Relaxed structures from a DFT study of interstitial Ti in B4C (Cm)

They can include metastable forms and reference structures, such as a clean host or a free molecule. Learned potentials proposed many of the starting structures, and made any amorphous part.

A periodic cell (B252C63Ti), relaxed in r2SCAN:
316
Lattice="1.4589 0 13.2618 -10.6971 -8.391 -4.4211 10.6971 -8.391 4.4211" pbc="T T T"
B -8.313 -9.295 -3.076
B -8.326 -7.498 -3.063
B -5.38 -9.772 -2.149
B -5.385 -7.019 -2.144
B -4.509 -11.198 -1.631
B -8.883 -8.391 -1.613
B -4.506 -5.598 -1.631
B -6.304 -11.192 -1.526
B -6.306 -5.595 -1.513
C -5.249 -8.398 -1.322
B -2.217 -5.609 -0.868
B -2.217 -11.186 -0.844
B -6.586 -8.386 -0.839
C -3.559 -11.193 -0.344
C -7.93 -8.385 -0.336
C -3.551 -5.599 -0.344
C -2.646 -13.993 -0.027
B -0.008 -11.196 0.013
B -4.374 -8.394 -0.002
C -2.65 -8.413 -0.023
C -2.658 -2.799 -0.038
B -0.011 -0.008 0.004
B 0.92 -7.056 0.442
B 0.854 -15.354 0.539
B -3.495 -12.555 0.517
B 0.865 -12.628 0.538
B -3.511 -9.835 0.525
B 0.857 -9.758 0.543
B -7.876 -9.737 0.53
B -7.881 -7.023 0.532
B -3.496 -6.961 0.522
B -3.516 -4.239 0.515
B 0.869 -4.178 0.487
B 0.866 -1.446 0.523
B -2.009 -14.895 1.349
B -1.995 -13.096 1.345
B -6.352 -10.265 1.335
B -2.001 -9.312 1.349
B -1.984 -7.523 1.326
B -0.54 -6.561 1.306
B -6.367 -6.49 1.345
B 2.425 -6.506 1.271
B 2.397 -4.712 1.311
B -2.009 -3.713 1.33
B -2.024 -1.91 1.317
B -0.578 -12.104 1.442
B 2.371 -12.08 1.357
B -0.585 -10.289 1.444
B 2.356 -10.273 1.368
B -4.944 -9.287 1.425
B -4.941 -7.477 1.43
B -0.577 -4.726 1.38
B -0.592 -0.933 1.445
B -0.588 -15.887 1.452
B 1.044 -7.088 2.162
B 0.97 -4.193 2.212
B 0.942 -15.355 2.283
B -3.431 -12.567 2.267
B 0.935 -12.605 2.284
B 5.313 -12.566 2.274
B -3.438 -9.819 2.273
B 5.313 -9.814 2.267
B -7.775 -9.736 2.282
B 0.891 -9.736 2.316
B -7.801 -7.005 2.28
B -3.418 -6.974 2.271
B 5.317 -6.97 2.263
B -3.44 -4.225 2.266
B 5.31 -4.228 2.27
B 0.94 -1.433 2.285
B 0.036 -5.792 2.722
B 1.846 -5.634 2.732
B -2.57 -13.99 2.791
B 1.799 -11.175 2.802
B -2.55 -8.411 2.803
B 6.185 -8.391 2.783
B -2.586 -2.779 2.761
B 0.006 -11.182 2.917
B -4.352 -8.389 2.902
B 4.388 -8.39 2.894
C 1.066 -13.988 3.11
C -3.298 -11.199 3.093
C 5.436 -11.189 3.095
C -7.668 -8.372 3.107
C 0.969 -8.351 3.106
C -3.276 -5.594 3.096
C 5.434 -5.599 3.099
C 1.068 -2.846 3.099
B -0.349 -2.395 3.269
B -0.279 -13.958 3.583
B -4.627 -11.188 3.594
B 4.092 -11.184 3.573
B -9.013 -8.38 3.583
B 8.469 -8.387 3.559
B -4.613 -5.606 3.594
B 4.092 -5.61 3.583
B -0.37 -7.883 3.694
C -1.598 -2.68 4.021
C -1.619 -13.984 4.079
C -5.964 -11.178 4.095
C 2.758 -11.188 4.085
C -1.672 -8.487 4.125
C 7.133 -8.39 4.072
C -0.624 -6.248 4.128
C -5.965 -5.594 4.081
C 2.744 -5.596 4.078
B 1.941 -13.983 4.429
C 3.673 -13.982 4.4
B -2.446 -11.215 4.429
C -0.71 -11.204 4.406
B 6.306 -11.189 4.413
B -6.804 -8.384 4.43
C -5.073 -8.388 4.402
B 1.895 -8.388 4.399
C 3.653 -8.39 4.381
B -2.287 -5.566 4.351
B 6.317 -5.596 4.414
Ti -0.02 -4.303 4.378
B 1.949 -2.782 4.431
C 3.681 -2.796 4.389
B 2.81 -12.544 4.95
B -1.57 -9.802 4.935
B 2.799 -9.82 4.936
B 7.171 -9.747 4.93
B 2.8 -6.972 4.944
B 7.182 -7.033 4.941
B -1.571 -12.634 4.953
B -5.932 -9.82 4.952
B -1.707 -7.161 4.953
B -5.932 -6.951 4.952
B 2.861 -4.225 4.96
B -1.883 -3.976 4.971
B 0.027 -6.453 5.695
B -0.053 -15.863 5.778
B 4.321 -13.081 5.765
B -0.061 -12.1 5.772
B 5.741 -12.098 5.849
B -0.061 -10.303 5.764
B 5.732 -10.274 5.845
B -4.422 -9.29 5.772
B 1.359 -9.313 5.848
B 4.309 -9.28 5.755
B -4.427 -7.484 5.778
B 4.306 -7.48 5.763
B 5.736 -6.5 5.845
B 5.765 -4.68 5.839
B 4.378 -3.667 5.753
B -0.051 -0.883 5.783
B 1.376 -14.888 5.864
B 1.369 -13.077 5.862
B -3.019 -12.116 5.857
B -3.011 -10.301 5.861
B -7.379 -9.298 5.859
B -7.379 -7.481 5.861
B 1.366 -7.516 5.866
B -3.009 -6.492 5.883
B -3.039 -4.649 5.885
B 1.39 -1.861 5.88
B 1.501 -3.656 5.992
B 0.325 -4.796 6.311
B -1.371 -4.14 6.646
B -1.499 -12.621 6.7
B 2.889 -12.558 6.699
B -5.863 -9.813 6.697
B -1.495 -9.78 6.692
B 2.879 -9.807 6.689
B 7.246 -9.757 6.679
B -5.868 -6.967 6.704
B -1.495 -7.01 6.706
B 7.247 -7.016 6.692
B 2.865 -6.944 6.696
B 3.012 -4.208 6.703
B 3.774 -13.979 7.215
B -0.622 -11.2 7.215
B -4.989 -8.391 7.22
B 3.748 -8.378 7.206
B 3.823 -2.768 7.21
B 1.973 -13.981 7.333
B -2.418 -11.199 7.328
B 6.326 -11.188 7.319
B -6.787 -8.396 7.33
B 1.957 -8.389 7.328
B -2.446 -5.608 7.319
B 6.323 -5.592 7.314
B 10.711 -8.37 7.358
B -0.66 -5.616 7.377
B 2.045 -2.744 7.364
C -1.358 -13.989 7.534
C -5.737 -11.194 7.512
C 3.014 -11.183 7.519
C -1.362 -8.399 7.523
C 7.383 -8.391 7.519
C -5.748 -5.592 7.528
C 2.884 -5.557 7.503
C -1.344 -2.78 7.519
B 1.357 -5.409 7.643
B 1.667 -11.18 7.99
B -2.704 -8.387 7.992
B 6.036 -8.383 7.996
C 0.331 -11.201 8.503
C -4.043 -8.394 8.509
C 4.698 -8.39 8.497
C 0.274 -5.657 8.639
B -0.487 -13.99 8.849
C 1.247 -13.987 8.825
B -4.868 -11.194 8.835
C -3.138 -11.195 8.817
B 3.881 -11.188 8.841
C 5.612 -11.185 8.819
C -7.518 -8.405 8.829
C 1.236 -8.4 8.826
B 8.246 -8.363 8.846
C 9.995 -8.354 8.84
B -4.878 -5.596 8.849
C -3.149 -5.601 8.819
B 3.769 -5.596 8.817
C 5.572 -5.591 8.79
B -0.479 -2.794 8.844
C 1.267 -2.797 8.83
B -0.496 -8.409 8.852
B 4.728 -7.015 9.343
B 4.732 -4.172 9.346
B 0.39 -15.424 9.371
B -3.996 -12.632 9.358
B 0.384 -12.554 9.372
B 4.754 -12.627 9.371
B -3.994 -9.756 9.364
B 0.377 -9.842 9.368
B 9.137 -9.765 9.368
B 4.749 -9.749 9.364
B -4.001 -7.035 9.371
B 0.381 -6.985 9.412
B 9.128 -6.935 9.374
B 0.372 -4.254 9.38
B -4 -4.162 9.368
B 0.391 -1.361 9.369
B 1.896 -14.888 10.192
B 1.891 -13.088 10.193
B -2.489 -12.101 10.186
B 6.236 -12.085 10.207
B -2.488 -10.302 10.185
B 6.261 -10.284 10.184
B 1.883 -9.308 10.184
B 1.883 -7.514 10.195
B -2.486 -6.505 10.19
B 6.247 -6.489 10.166
B -2.488 -4.696 10.185
B 6.25 -4.702 10.169
B 1.887 -3.695 10.191
B 1.893 -1.894 10.197
B -1.056 -14.902 10.279
B -1.061 -13.085 10.281
B 3.308 -12.096 10.279
B -5.436 -10.287 10.271
B 3.308 -10.283 10.276
B -1.067 -9.324 10.281
B 7.686 -9.287 10.279
B -1.07 -7.515 10.291
B 7.679 -7.468 10.275
B -5.443 -6.505 10.282
B 3.289 -6.51 10.266
B 3.294 -4.685 10.266
B -1.066 -3.696 10.274
B -1.059 -1.883 10.275
B 0.459 -15.412 11.12
B 0.455 -12.571 11.122
B 4.812 -12.606 11.126
B 0.45 -9.836 11.118
B 4.829 -9.764 11.112
B 9.209 -9.8 11.121
B 0.445 -7.004 11.13
B 4.822 -7.015 11.092
B 9.202 -6.959 11.123
B 0.45 -4.218 11.11
B 4.823 -4.175 11.094
B 0.453 -1.375 11.12
B 1.332 -13.991 11.639
B 5.699 -11.186 11.641
B 1.325 -8.421 11.632
B 10.082 -8.379 11.641
B 5.696 -5.596 11.614
B 1.324 -2.797 11.634
B -0.463 -13.994 11.749
B 8.285 -8.386 11.746
B 3.911 -5.591 11.713
B -0.471 -2.797 11.742
B 3.9 -11.184 11.756
B -0.471 -8.419 11.755
C 4.975 -8.384 11.926
C 0.581 -5.602 11.912
C 0.586 -11.205 11.951
B 3.608 -13.982 12.426
B 8.009 -11.21 12.417
B 3.628 -8.427 12.38
B 7.99 -5.586 12.409
B 3.615 -2.808 12.394
C 2.272 -13.998 12.94
C 6.664 -11.195 12.92
C 2.295 -8.434 12.893
C 11.039 -8.39 12.925
C 6.648 -5.596 12.906
C 2.279 -2.799 12.922
B 5.841 -8.397 13.247
C 7.57 -8.396 13.234
B 1.471 -5.613 13.201
C 3.207 -5.603 13.188
C 3.18 -11.19 13.253
B 6.706 -9.834 13.782
B 6.716 -6.958 13.771
B 8.213 -9.291 14.603
B 8.216 -7.492 14.603
B 5.252 -13.075 14.703
B 5.255 -9.3 14.686
B 5.282 -7.487 14.667
B 5.261 -3.71 14.685
C 11.28 -8.396 16.373

A periodic cell (B252C63Ti, charge -2), relaxed in r2SCAN:
316
Lattice="1.4589 0 13.2618 -10.6971 -8.391 -4.4211 10.6971 -8.391 4.4211" pbc="T T T"
B -8.319 -9.301 -3.067
B -8.319 -7.496 -3.069
B -5.368 -9.767 -2.154
B -5.376 -7.02 -2.133
B -4.492 -11.187 -1.638
B -8.877 -8.4 -1.626
B -4.498 -5.596 -1.617
B -6.291 -11.192 -1.527
B -6.295 -5.598 -1.5
C -5.241 -8.399 -1.317
B -2.192 -5.602 -0.853
B -2.211 -11.179 -0.841
B -6.584 -8.391 -0.839
C -3.55 -11.187 -0.341
C -7.922 -8.382 -0.338
C -3.531 -5.591 -0.336
C -2.64 -13.985 -0.026
B -0.009 -11.192 0.008
B -4.369 -8.392 0.003
C -2.635 -8.395 -0.027
C -2.63 -2.798 -0.027
B 0.001 -0.006 0.014
B 0.966 -7.065 0.426
B 0.869 -15.352 0.535
B 0.863 -12.629 0.533
B -3.504 -12.547 0.52
B -3.499 -9.827 0.527
B 0.868 -9.761 0.529
B -7.874 -9.748 0.519
B -7.871 -7.027 0.534
B -3.482 -6.957 0.531
B -3.511 -4.224 0.515
B 0.936 -4.166 0.505
B 0.872 -1.446 0.542
B 2.489 -6.51 1.229
B -1.991 -14.886 1.344
B -1.995 -13.085 1.341
B 2.375 -12.094 1.349
B -6.37 -10.286 1.34
B 2.372 -10.287 1.348
B -1.986 -9.299 1.347
B -1.95 -7.509 1.348
B -0.456 -6.565 1.346
B -0.463 -4.735 1.34
B 2.459 -4.703 1.272
B -1.983 -3.674 1.316
B -0.57 -15.88 1.442
B -0.576 -12.097 1.438
B -0.571 -10.283 1.44
B -4.941 -9.3 1.434
B -4.937 -7.484 1.434
B -6.357 -6.49 1.359
B -1.989 -1.878 1.351
B -0.565 -0.912 1.447
B 1.145 -7.13 2.14
B 0.944 -15.369 2.284
B -3.434 -12.56 2.267
B 0.94 -12.612 2.28
B 5.317 -12.565 2.286
B -7.803 -9.759 2.268
B -3.427 -9.808 2.276
B 0.932 -9.761 2.295
B 5.326 -9.811 2.266
B -7.798 -7.012 2.283
B -3.421 -6.978 2.275
B 5.344 -6.971 2.256
B -3.474 -4.182 2.254
B 1.026 -4.193 2.281
B 5.338 -4.218 2.26
B 0.942 -1.452 2.301
B 1.989 -5.627 2.684
B -2.556 -13.983 2.785
B 1.815 -11.19 2.789
B -2.526 -8.403 2.81
B 6.205 -8.392 2.781
B 0.334 -5.834 2.813
B -2.573 -2.75 2.801
B 0.017 -11.179 2.907
B -4.345 -8.384 2.908
B 4.408 -8.387 2.89
C -3.408 -5.564 3.04
C 1.078 -13.99 3.107
C -3.304 -11.191 3.098
C 5.447 -11.181 3.096
C -7.673 -8.389 3.105
C 1.044 -8.41 3.071
C 5.476 -5.595 3.077
C 1.063 -2.809 3.103
Ti -1.418 -4.863 3.328
B -0.267 -13.985 3.577
B -4.647 -11.177 3.568
B 4.103 -11.185 3.577
B -9.02 -8.396 3.568
B 8.493 -8.391 3.575
B 4.148 -5.595 3.591
B -0.269 -7.918 3.702
B -0.276 -3.173 3.692
B -4.622 -5.574 3.767
C -1.608 -13.985 4.075
C -5.987 -11.183 4.071
C 2.767 -11.192 4.082
C -1.652 -8.425 4.114
C 7.152 -8.388 4.073
C -0.285 -6.418 4.142
C -6.015 -5.595 4.135
C 2.81 -5.603 4.074
C -1.693 -2.768 4.117
B 1.947 -13.985 4.429
C 3.681 -13.985 4.41
B -2.433 -11.194 4.425
C -0.701 -11.182 4.395
B 6.316 -11.179 4.413
B -6.812 -8.392 4.433
C -5.08 -8.388 4.414
B 1.921 -8.391 4.392
C 3.677 -8.391 4.383
B 6.328 -5.595 4.41
B 1.938 -2.783 4.398
C 3.678 -2.796 4.39
B -2.864 -5.547 4.617
B -1.708 -6.971 4.839
B -1.555 -12.623 4.941
B -5.94 -9.829 4.949
B 2.811 -9.819 4.934
B -1.576 -9.746 4.928
B 7.201 -9.746 4.937
B 2.819 -6.97 4.935
B 7.2 -7.029 4.94
B 2.788 -4.229 4.93
B 2.819 -12.548 4.952
B -5.958 -6.958 4.98
B -1.851 -4.046 5.13
B 4.328 -9.29 5.75
B 0.024 -6.443 5.718
B -0.186 -4.558 5.701
B -0.047 -15.879 5.763
B 4.329 -13.083 5.775
B -0.048 -12.084 5.76
B 5.732 -12.072 5.838
B -0.055 -10.283 5.752
B 5.745 -10.268 5.837
B -4.437 -9.304 5.78
B 1.373 -9.295 5.847
B -4.46 -7.517 5.822
B 4.335 -7.497 5.755
B 5.754 -6.505 5.842
B 5.743 -4.686 5.843
B 1.318 -3.664 5.839
B 4.31 -3.699 5.754
B 1.378 -1.866 5.845
B -0.054 -0.897 5.756
B 1.379 -14.892 5.86
B 1.375 -13.076 5.858
B -2.996 -12.103 5.852
B -3.005 -10.29 5.858
B -7.385 -9.311 5.861
B -7.393 -7.496 5.873
B 1.394 -7.482 5.905
B -3.086 -6.524 5.954
B -3.171 -4.656 6.055
B -1.498 -6.993 6.646
B -1.48 -12.609 6.69
B 2.894 -12.564 6.702
B -5.876 -9.826 6.702
B -1.485 -9.761 6.681
B 2.898 -9.816 6.685
B 7.252 -9.748 6.685
B -5.887 -6.98 6.723
B 2.914 -6.977 6.687
B 7.268 -7.013 6.688
B 2.863 -4.219 6.677
B -1.57 -4.127 6.772
B -0.635 -5.562 7.146
B 3.78 -13.982 7.234
B -0.61 -11.184 7.201
B -5.013 -8.41 7.238
B 3.784 -8.4 7.202
B 3.756 -2.798 7.202
B 1.975 -13.984 7.329
B -2.399 -11.184 7.319
B 6.32 -11.172 7.32
B -6.8 -8.408 7.343
B 1.992 -8.401 7.321
B 10.721 -8.41 7.334
B 6.345 -5.593 7.31
B 1.959 -2.787 7.314
B -2.451 -5.587 7.375
C -1.336 -13.982 7.517
C -5.721 -11.203 7.516
C 3.019 -11.187 7.521
C -1.346 -8.379 7.496
C 7.397 -8.382 7.518
C -5.756 -5.595 7.548
C 3.016 -5.597 7.504
C -1.372 -2.736 7.575
B -2.698 -8.35 7.937
B 1.647 -5.602 7.914
B 1.671 -11.181 7.981
B 6.059 -8.393 8.002
C 0.337 -11.19 8.496
C -4.026 -8.388 8.5
C 4.721 -8.399 8.502
C 0.323 -5.584 8.46
B -0.479 -13.986 8.841
C 1.252 -13.985 8.822
B -4.838 -11.185 8.829
C -3.111 -11.182 8.809
C 5.601 -11.186 8.839
C -7.512 -8.4 8.829
B -0.491 -8.386 8.818
C 1.249 -8.391 8.802
B 8.264 -8.388 8.849
C 10 -8.398 8.82
B 3.886 -5.591 8.821
C 5.625 -5.592 8.796
C 1.244 -2.792 8.813
B 3.872 -11.185 8.853
B -4.87 -5.599 8.861
C -3.132 -5.606 8.856
B -0.488 -2.783 8.858
B -3.965 -12.622 9.349
B 4.77 -7.028 9.347
B 0.383 -6.946 9.334
B 0.385 -4.235 9.344
B 4.77 -4.157 9.346
B 0.393 -15.421 9.367
B 4.72 -12.621 9.405
B 0.386 -12.548 9.365
B 0.381 -9.824 9.35
B 4.751 -9.752 9.375
B 9.121 -9.832 9.364
B -3.974 -9.745 9.357
B -3.994 -7.036 9.379
B 9.143 -6.954 9.361
B -4.003 -4.163 9.382
B 0.39 -1.357 9.372
B 1.895 -14.886 10.194
B 1.886 -13.083 10.193
B -2.467 -12.084 10.178
B -2.471 -10.284 10.177
B 6.249 -10.281 10.212
B 1.884 -9.285 10.165
B 1.895 -7.487 10.164
B -2.484 -6.497 10.2
B 6.281 -6.489 10.164
B -2.485 -4.694 10.199
B 6.282 -4.693 10.165
B 1.899 -3.701 10.171
B 1.896 -1.902 10.183
B -1.049 -14.897 10.272
B -1.054 -13.079 10.271
B 3.285 -12.079 10.293
B 6.187 -12.067 10.272
B -5.422 -10.28 10.263
B 3.297 -10.265 10.278
B -1.056 -9.295 10.261
B 7.687 -9.287 10.29
B -1.056 -7.48 10.261
B 7.7 -7.472 10.274
B -5.436 -6.509 10.29
B 3.327 -6.504 10.252
B 3.328 -4.683 10.252
B -1.053 -3.708 10.277
B -1.047 -1.888 10.29
B 0.46 -15.409 11.118
B 0.454 -12.563 11.115
B 0.457 -9.813 11.1
B 4.811 -9.752 11.124
B 9.21 -9.799 11.121
B 0.46 -6.97 11.09
B 4.852 -7.013 11.09
B 9.217 -6.961 11.111
B 0.467 -4.225 11.1
B 4.851 -4.171 11.091
B 0.469 -1.377 11.12
B 4.775 -12.596 11.153
B 1.328 -13.986 11.637
B 1.335 -8.396 11.606
B 10.09 -8.383 11.627
B 5.728 -5.592 11.607
B 1.345 -2.804 11.628
B -0.463 -13.986 11.743
B 5.653 -11.169 11.673
B -0.458 -8.391 11.733
B 8.3 -8.383 11.741
B 3.944 -5.59 11.699
B -0.449 -2.801 11.744
B 3.873 -11.17 11.764
C 0.587 -11.186 11.936
C 4.993 -8.372 11.932
C 0.607 -5.601 11.922
B 7.974 -11.225 12.409
B 3.645 -8.421 12.381
B 8.014 -5.588 12.39
B 3.635 -2.793 12.416
B 3.604 -13.991 12.45
C 2.262 -13.991 12.934
C 6.635 -11.198 12.934
C 2.305 -8.439 12.867
C 11.038 -8.389 12.924
C 6.678 -5.594 12.901
C 2.296 -2.795 12.917
C 3.174 -11.191 13.248
B 5.871 -8.398 13.244
C 7.595 -8.401 13.23
B 1.527 -5.625 13.207
C 3.269 -5.607 13.172
B 6.719 -9.84 13.783
B 6.746 -6.962 13.765
B 8.229 -9.299 14.603
B 8.237 -7.5 14.599
B 5.257 -13.084 14.712
B 5.274 -9.3 14.681
B 5.321 -7.491 14.652
B 5.299 -3.702 14.665
C 11.295 -8.393 16.368

A periodic cell (B252C63Ti, charge -3, net moment 1 μB), relaxed in r2SCAN:
316
Lattice="1.4589 0 13.2618 -10.6971 -8.391 -4.4211 10.6971 -8.391 4.4211" pbc="T T T"
B -8.309 -9.291 -3.076
B -8.313 -7.492 -3.083
B -5.358 -9.771 -2.131
B -5.36 -7.028 -2.137
B -4.476 -11.193 -1.602
B -8.872 -8.395 -1.635
B -4.494 -5.601 -1.624
B -6.286 -11.185 -1.502
B -6.29 -5.611 -1.509
C -5.235 -8.399 -1.305
B -6.583 -8.385 -0.844
B -2.21 -5.608 -0.845
B -2.151 -11.228 -0.684
C -3.545 -11.196 -0.294
C -7.923 -8.394 -0.34
C -3.547 -5.602 -0.332
C -2.67 -13.994 0.006
B -4.372 -8.397 0.02
C -2.641 -8.397 -0.006
B -0.003 -5.581 0.008
C -2.64 -2.799 -0.035
B -0.001 -0.006 0.006
B -0.324 -11.276 0.15
B 0.745 -9.78 0.442
B 0.867 -15.344 0.506
B -7.872 -9.748 0.531
B -7.873 -7.034 0.531
B -3.504 -6.958 0.539
B 0.856 -7.023 0.512
B -3.498 -4.235 0.519
B 0.874 -4.152 0.526
B 0.879 -1.436 0.523
B 0.643 -12.716 0.645
B -3.534 -12.555 0.565
B -3.509 -9.832 0.557
B 2.293 -12.222 1.296
B 2.452 -10.323 1.343
B 2.375 -6.49 1.341
B 2.379 -4.688 1.347
B -1.989 -3.695 1.335
B -1.987 -1.899 1.333
B -0.575 -15.882 1.441
B -2.016 -14.894 1.373
B -2.064 -13.108 1.426
B -6.369 -10.285 1.358
B -2.008 -9.273 1.386
B -4.95 -7.482 1.447
B -1.999 -7.48 1.365
B -6.37 -6.496 1.352
B -0.574 -6.484 1.44
B -0.569 -4.673 1.436
B -0.564 -0.918 1.434
B -0.619 -10.273 1.487
B -4.949 -9.295 1.455
B -0.708 -12.136 1.583
B 0.934 -9.784 2.248
B 0.947 -15.371 2.271
B 0.887 -12.659 2.312
B -3.478 -12.575 2.315
B 5.313 -12.567 2.277
B -7.806 -9.758 2.283
B -3.44 -9.808 2.304
B 5.34 -9.801 2.284
B -7.806 -7.008 2.284
B -3.44 -6.962 2.289
B 0.942 -7.011 2.266
B 5.325 -6.962 2.273
B -3.422 -4.219 2.264
B 0.944 -4.165 2.275
B 5.317 -4.215 2.292
B 0.952 -1.427 2.272
B 1.801 -11.216 2.738
B -2.602 -14.002 2.832
B -2.566 -8.381 2.818
B 6.208 -8.38 2.796
B 1.814 -5.588 2.788
B -2.544 -2.797 2.775
B -0.009 -11.201 2.935
B -4.359 -8.38 2.927
B 4.421 -8.368 2.909
B 0.022 -5.59 2.904
C 1.064 -14.037 3.137
C -3.314 -11.187 3.134
C 5.448 -11.186 3.098
C -7.675 -8.384 3.115
C 1.075 -8.389 3.083
C -3.313 -5.585 3.107
C 5.447 -5.593 3.111
C 1.088 -2.793 3.105
B 4.083 -11.178 3.521
B -0.265 -8.427 3.548
B -0.282 -13.958 3.577
B -4.653 -11.178 3.611
B -9.019 -8.382 3.584
B 8.483 -8.38 3.577
B -4.654 -5.565 3.603
B 4.099 -5.598 3.571
B -0.259 -2.806 3.561
C 2.755 -11.192 4.048
C -1.622 -13.977 4.096
C -5.996 -11.176 4.096
C -1.596 -8.398 4.093
C 7.149 -8.381 4.09
C -5.994 -5.584 4.094
C 2.763 -5.578 4.078
C -1.597 -2.801 4.069
B 1.949 -13.998 4.429
C 3.682 -13.996 4.4
B -2.428 -11.185 4.449
C -0.693 -11.185 4.426
B 6.318 -11.19 4.415
B -6.805 -8.377 4.442
C -5.077 -8.379 4.418
B 1.94 -8.379 4.399
C 3.682 -8.369 4.378
B -2.428 -5.601 4.42
C -0.697 -5.596 4.395
B 6.302 -5.596 4.442
B 1.951 -2.791 4.427
C 3.683 -2.793 4.409
B 2.817 -12.546 4.932
B 2.818 -9.811 4.906
B 7.199 -9.753 4.936
B -1.551 -7.037 4.947
B 2.814 -6.945 4.933
B -1.563 -4.161 4.941
B -1.558 -12.618 4.969
B -5.933 -9.815 4.963
B -1.548 -9.755 4.969
B 7.178 -7.03 4.965
B -5.941 -6.933 4.974
B 2.815 -4.228 4.951
B 4.323 -9.277 5.736
B 4.316 -7.482 5.75
B -0.039 -15.876 5.761
B 1.381 -13.077 5.847
B 4.326 -13.089 5.762
B -0.033 -12.089 5.778
B 5.755 -12.098 5.844
B -0.026 -10.288 5.78
B 5.753 -10.274 5.84
B -4.421 -9.283 5.785
B 1.38 -9.288 5.835
B -4.435 -7.477 5.786
B 1.375 -7.475 5.841
B -0.046 -6.492 5.76
B -3.01 -4.704 5.846
B -0.052 -4.692 5.762
B 4.317 -3.696 5.778
B -0.032 -0.891 5.757
B 1.382 -14.893 5.858
B -2.991 -12.086 5.883
B -2.987 -10.276 5.884
B -7.376 -9.289 5.868
B -7.383 -7.469 5.874
B -2.996 -6.509 5.858
B 5.729 -6.508 5.867
B 5.723 -4.694 5.877
B 1.371 -3.699 5.856
B 1.381 -1.881 5.856
B 2.883 -9.804 6.642
B -1.464 -12.603 6.714
B 2.897 -12.533 6.683
B -5.861 -9.799 6.711
B -1.454 -9.775 6.72
B 7.277 -9.768 6.68
B -1.476 -7.019 6.697
B 2.886 -6.964 6.684
B 7.242 -7.028 6.712
B -5.871 -6.924 6.739
B -1.487 -4.174 6.688
B 2.883 -4.215 6.702
B 3.763 -13.975 7.216
B -0.512 -11.191 7.244
B -4.987 -8.376 7.226
B 3.764 -8.382 7.183
B -0.607 -5.594 7.208
B 3.76 -2.792 7.223
B 1.952 -13.977 7.32
B 6.368 -11.191 7.301
B -6.784 -8.368 7.337
B 1.974 -8.397 7.309
B 10.731 -8.395 7.319
B -2.401 -5.595 7.329
B 6.312 -5.607 7.349
B 1.967 -2.793 7.328
B -2.364 -11.189 7.356
C 3.063 -11.127 7.403
C -1.387 -14 7.506
C -5.725 -11.178 7.534
C -1.338 -8.389 7.529
C 7.408 -8.408 7.52
C 3.02 -5.59 7.524
C -1.325 -2.796 7.496
C -5.732 -5.581 7.572
B -2.681 -8.4 8.004
B 6.062 -8.378 7.985
B 1.679 -5.614 8.003
B 1.992 -11.461 8.397
C 0.455 -11.238 8.525
C -4.021 -8.4 8.509
C 4.721 -8.354 8.466
C 0.339 -5.597 8.501
B 3.967 -11.143 8.678
B -0.548 -14.02 8.84
C 1.171 -14.036 8.794
C -3.115 -11.192 8.838
C 5.69 -11.169 8.777
C -7.502 -8.386 8.821
B -0.461 -8.408 8.847
C 1.267 -8.397 8.816
B 8.296 -8.387 8.826
C 10.023 -8.381 8.809
B -4.838 -5.61 8.845
C -3.112 -5.599 8.831
C 5.611 -5.588 8.833
B -0.479 -2.801 8.835
C 1.252 -2.797 8.82
B -4.853 -11.185 8.855
B 3.886 -5.586 8.854
B 9.172 -9.821 9.346
B 4.821 -9.738 9.298
B 0.361 -15.441 9.356
B -3.996 -12.624 9.382
B 0.26 -12.565 9.355
B 4.707 -12.596 9.385
B 0.434 -9.864 9.367
B -3.971 -9.756 9.381
B -3.969 -7.041 9.375
B 0.396 -6.963 9.369
B 4.756 -7.022 9.377
B 9.148 -6.947 9.364
B -3.995 -4.162 9.374
B 0.39 -4.238 9.364
B 4.763 -4.15 9.379
B 0.389 -1.368 9.363
B 3.025 -12.007 9.778
B 1.795 -13.121 10.076
B 6.366 -10.277 10.086
B 1.869 -14.906 10.187
B -2.492 -12.099 10.206
B 6.258 -12.118 10.169
B -2.459 -10.296 10.206
B 3.383 -10.289 10.24
B 1.947 -9.261 10.198
B 7.744 -9.298 10.233
B 1.906 -7.477 10.191
B -2.465 -6.505 10.194
B 6.263 -6.493 10.194
B -2.481 -4.701 10.194
B 6.275 -4.684 10.2
B 1.899 -3.695 10.186
B 1.898 -1.893 10.19
B -1.09 -14.925 10.275
B -1.117 -13.125 10.273
B -5.422 -10.277 10.286
B -1.032 -9.308 10.273
B -1.043 -7.492 10.277
B 7.7 -7.489 10.262
B -5.412 -6.53 10.283
B 3.32 -6.492 10.287
B 3.32 -4.678 10.283
B -1.057 -3.709 10.271
B -1.056 -1.891 10.27
B 5.037 -9.666 11.012
B 0.423 -15.432 11.112
B 0.389 -12.611 11.086
B 0.478 -9.799 11.113
B 9.233 -9.812 11.098
B 0.465 -6.973 11.118
B 4.823 -7.016 11.141
B 9.209 -6.977 11.107
B 0.461 -4.221 11.112
B 4.835 -4.165 11.126
B 0.458 -1.381 11.112
B 4.878 -12.544 11.228
B 1.29 -14.031 11.636
B 5.92 -11.127 11.562
B 10.092 -8.394 11.622
B 5.705 -5.589 11.637
B 1.335 -2.798 11.63
B -0.449 -8.4 11.749
B 1.368 -8.373 11.654
B 8.294 -8.399 11.735
B -0.461 -2.801 11.737
B -0.502 -14.013 11.754
B 4.286 -10.932 11.8
B 3.909 -5.596 11.752
C 0.535 -11.216 11.87
C 4.935 -8.364 11.915
C 0.589 -5.589 11.941
Ti 2.577 -11.933 11.965
B 8.051 -11.175 12.443
B 7.972 -5.595 12.412
B 3.627 -2.796 12.422
B 3.662 -13.599 12.646
B 3.631 -8.849 12.561
C 2.212 -14.007 12.931
C 11.031 -8.407 12.916
C 6.646 -5.589 12.938
C 2.285 -2.794 12.918
C 6.731 -11.175 12.959
C 3.603 -10.34 13.048
C 2.244 -8.339 12.96
B 5.808 -8.391 13.242
C 7.565 -8.392 13.237
C 3.189 -5.59 13.242
B 6.71 -9.808 13.799
B 6.698 -6.964 13.783
B 8.221 -9.285 14.615
B 8.207 -7.5 14.609
B 5.24 -13.123 14.706
B 5.26 -7.481 14.696
B 5.263 -3.698 14.708
B 5.282 -9.291 14.762
C 11.283 -8.408 16.366
